Relaxed crystal structures

Y5AgTe4 (I4/m), relaxed in r2SCAN:
{"group": "I4/m", "cell": {"a": 9.686, "c": 6.163}, "sites": [["Ag", "2a", 0, 0, 0], ["Y", "2b", 0, 0, 0.5], ["Y", "8h", 0.098, 0.2826, 0], ["Te", "8h", 0.1945, 0.5923, 0]]}

Sc4GeTe4 (C2/m), relaxed in r2SCAN0:
{"group": "C2/m", "cell": {"a": 13.675, "b": 4.073, "c": 10.074, "beta": 120.37}, "sites": [["Sc", "4i", 0.1913, 0, 0.288], ["Sc", "4i", 0.4117, 0, 0.0921], ["Ge", "2a", 0, 0, 0], ["Te", "4i", 0.196, 0, 0.8014], ["Te", "4i", 0.3967, 0, 0.599]]}
